Relaxed structures from a DFT study of a vacancy of O next to interstitial H in La2O3 (P-3m1); on the O site with 4 La at a mean 2.39 Å

They can include metastable forms, forms that only their symmetry keeps from distorting, and reference structures, such as a clean host or a free molecule. Many lattices were held, and may come from another functional. Learned potentials proposed many of the starting structures, and made any amorphous part.

A supercell with the defect (1 H, 48 La and 71 O atoms, charge -2, net moment 3 μB), relaxed in HSE06:
120
Lattice="0 13.6321 0 11.8057 -6.816 0 0 -6.816 -12.254" pbc="T T T"
O 9.801 -3.431 -12.251
O 5.939 3.385 -12.251
O 9.853 -10.218 -12.234
O 7.87 -6.825 -12.239
O 11.804 -6.819 -12.227
O 4.117 -6.712 -12.177
O 1.968 -3.361 -12.238
O 5.887 -3.403 -12.233
O 3.937 -0.004 -12.227
O 7.871 -0.009 -12.239
O 11.624 0.104 -12.177
O 1.967 3.181 -12.174
La 5.899 -7.929 -10.75
La 9.841 -1.112 -10.75
La 1.967 5.679 -10.779
La 11.784 -11.376 -10.748
La 9.842 -7.957 -10.728
La 3.957 -4.56 -10.748
La 7.886 -4.539 -10.735
La 1.968 -1.158 -10.719
La 5.899 -1.141 -10.728
La 0.028 2.255 -10.747
La 3.907 2.255 -10.747
La 7.854 2.277 -10.735
O 7.877 -9.087 -10.077
O 11.802 -9.089 -10.056
O 1.968 -5.694 -10.114
O 9.841 -5.69 -10.075
O 3.939 -2.273 -10.056
O 7.864 -2.27 -10.076
O 5.9 1.126 -10.075
O 0.014 4.546 -10.116
O 3.921 4.546 -10.117
O 5.936 -5.662 -10.041
O 1.968 1.093 -10.021
O 9.806 1.154 -10.041
O 5.893 -7.953 -8.307
O 9.839 -7.954 -8.288
O 0.003 -4.557 -8.296
O 3.932 -4.557 -8.296
O 7.893 -4.537 -8.293
O 1.968 -1.162 -8.257
O 5.902 -1.138 -8.288
O 9.848 -1.137 -8.307
O 0.006 2.275 -8.296
O 3.929 2.275 -8.296
O 7.847 2.279 -8.293
O 1.968 5.681 -8.303
La 0.008 4.546 -7.654
La 3.927 4.546 -7.654
La 1.968 7.944 -7.653
La 11.798 -9.104 -7.625
La 5.917 -5.675 -7.636
La 9.848 -5.681 -7.642
La 3.943 -2.288 -7.625
La 7.878 -2.27 -7.642
La 1.968 1.124 -7.619
La 5.893 1.135 -7.642
La 9.824 1.141 -7.636
La 7.863 4.546 -7.642
O 5.93 -3.427 -6.168
O 1.968 3.44 -6.155
O 9.811 3.389 -6.168
O 7.852 -6.812 -6.149
O 11.776 -6.801 -6.139
O 1.968 -3.462 -6.13
O 9.834 -3.391 -6.137
O 3.965 0.015 -6.138
O 7.889 0.005 -6.149
O 5.907 3.424 -6.137
O 0.002 6.79 -6.135
O 3.934 6.789 -6.136
La 9.851 -7.933 -4.598
La 3.907 -4.553 -4.596
La 11.795 -4.564 -4.597
La 7.855 -4.534 -4.614
La 1.968 -1.144 -4.599
La 5.89 -1.117 -4.597
La 9.844 -1.14 -4.614
La 3.946 2.252 -4.597
La 7.886 2.282 -4.615
La 1.968 5.654 -4.617
La 5.897 5.675 -4.614
La 0.029 9.079 -4.596
O 9.805 -5.663 -3.973
O 3.994 -2.311 -4.024
O 7.876 -2.271 -3.968
O 11.802 -2.273 -3.96
O 9.833 1.129 -3.967
O 1.968 1.194 -4.023
O 5.936 1.153 -3.973
O 3.939 4.543 -3.959
O 7.866 4.545 -3.968
O 11.747 4.505 -4.025
O 1.968 7.907 -3.965
O 5.908 7.945 -3.967
O 7.883 -4.549 -2.17
O 5.936 -1.176 -2.172
O 9.84 -1.137 -2.168
O 0.019 2.316 -2.169
O 3.916 2.316 -2.169
O 7.858 2.267 -2.171
O 11.755 2.255 -2.169
O 9.805 5.64 -2.172
O 1.968 5.686 -2.17
O 5.902 5.679 -2.167
O 3.986 9.071 -2.169
La 3.92 -2.269 -1.567
La 1.968 1.107 -1.568
La 0.017 11.363 -1.568
La 9.89 -5.711 -1.53
La 7.881 -2.29 -1.515
La 5.851 1.105 -1.531
La 9.813 1.136 -1.515
La 7.861 4.526 -1.515
La 0.013 4.558 -1.511
La 3.922 4.558 -1.511
La 1.968 8.002 -1.528
La 5.928 7.951 -1.515
H 1.968 -1.147 -0.968

A supercell with the defect (1 H, 48 La and 71 O atoms, charge -2, net moment 1 μB), relaxed in HSE06:
120
Lattice="0 13.6321 0 11.8057 -6.816 0 0 -6.816 -12.254" pbc="T T T"
O 9.834 -3.421 -12.251
O 9.866 -10.205 -12.222
O 5.907 -10.141 -12.239
O 0.015 -6.819 -12.241
O 7.874 -6.799 -12.249
O 11.791 -6.822 -12.247
O 1.973 -3.427 -12.247
O 5.903 -3.438 -12.233
O 3.89 -0.042 -12.236
O 7.915 -0.032 -12.229
O 1.929 3.435 -12.208
La 5.902 -1.129 -10.755
La 3.924 2.289 -10.754
La 7.879 2.286 -10.753
La 5.906 -7.955 -10.728
La 9.853 -7.958 -10.745
La 3.943 -4.551 -10.724
La 0.008 -4.546 -10.739
La 7.864 -4.55 -10.726
La 11.799 -4.541 -10.74
La 1.985 -1.137 -10.739
La 9.82 -1.132 -10.739
La 1.949 5.672 -10.744
O 7.874 -9.079 -10.08
O 1.977 -5.681 -10.073
O 5.903 -5.685 -10.087
O 9.83 -5.68 -10.076
O 0.024 -2.28 -10.091
O 3.944 -2.284 -10.077
O 7.861 -2.282 -10.08
O 11.778 -2.277 -10.088
O 1.968 1.139 -10.098
O 9.839 1.142 -10.094
O 5.899 1.16 -10.126
O 3.934 4.554 -10.083
O 5.902 -1.096 -8.358
O 11.799 -11.365 -8.311
O 9.87 -7.969 -8.342
O 5.903 -7.946 -8.269
O 3.948 -4.552 -8.262
O 7.86 -4.549 -8.265
O 1.975 -1.123 -8.313
O 9.829 -1.122 -8.313
O 0.008 2.269 -8.314
O 3.927 2.271 -8.332
O 7.876 2.269 -8.332
O 1.936 5.662 -8.341
La 0.02 -2.279 -7.651
La 11.784 -2.279 -7.65
La 1.97 1.139 -7.656
La 9.834 1.14 -7.655
La 5.902 1.159 -7.664
La 5.904 -5.686 -7.609
La 9.84 -5.703 -7.632
La 3.961 -2.258 -7.633
La 7.845 -2.257 -7.633
La 3.911 4.554 -7.636
La 7.896 4.554 -7.636
La 1.967 7.927 -7.632
O 8.052 -6.926 -6.198
O 5.903 -3.181 -6.199
O 3.929 0.003 -6.15
O 7.874 0.001 -6.15
O 5.906 3.323 -6.157
O 3.752 6.703 -6.194
O 1.902 -3.368 -6.148
O 9.904 -3.372 -6.149
O -0.001 0.011 -6.144
O 1.984 3.4 -6.147
O 9.82 3.401 -6.148
O -0.001 6.825 -6.143
H 5.901 -5.673 -5.198
La 9.781 -7.919 -4.597
La 3.971 -4.554 -4.55
La 7.825 -4.565 -4.553
La 5.906 -1.191 -4.599
La 1.941 -1.139 -4.612
La 9.86 -1.139 -4.612
La 0.004 2.289 -4.612
La 3.951 2.254 -4.616
La 7.852 2.257 -4.616
La 11.797 2.292 -4.612
La 2.018 5.704 -4.601
La 5.908 5.728 -4.557
O 9.861 -5.638 -3.954
O 3.886 -2.269 -3.956
O 7.923 -2.268 -3.957
O 1.968 1.134 -3.959
O 5.903 1.125 -3.952
O 9.837 1.138 -3.96
O 0.012 4.548 -3.952
O 3.964 4.509 -3.957
O 7.845 4.508 -3.956
O 11.789 4.55 -3.951
O 1.95 7.99 -3.954
O 1.961 -1.131 -2.165
O 5.901 -1.099 -2.168
O 9.844 -1.132 -2.166
O 0.006 2.273 -2.165
O 3.934 2.266 -2.172
O 7.873 2.268 -2.172
O 11.798 2.274 -2.163
O 1.95 5.666 -2.162
O 9.858 5.665 -2.16
O 7.92 -4.52 -2.083
O 5.9 5.643 -2.096
O 3.885 9.109 -2.077
La 9.828 -5.697 -1.529
La 3.961 -2.26 -1.529
La 7.844 -2.272 -1.533
La 11.794 -2.28 -1.517
La 1.973 1.138 -1.519
La 9.83 1.135 -1.519
La 5.904 1.152 -1.512
La 3.932 4.551 -1.525
La 7.879 4.556 -1.526
La 1.966 7.932 -1.525
La 5.902 7.956 -1.501
La 0.007 11.357 -1.516
O 3.934 0.017 0
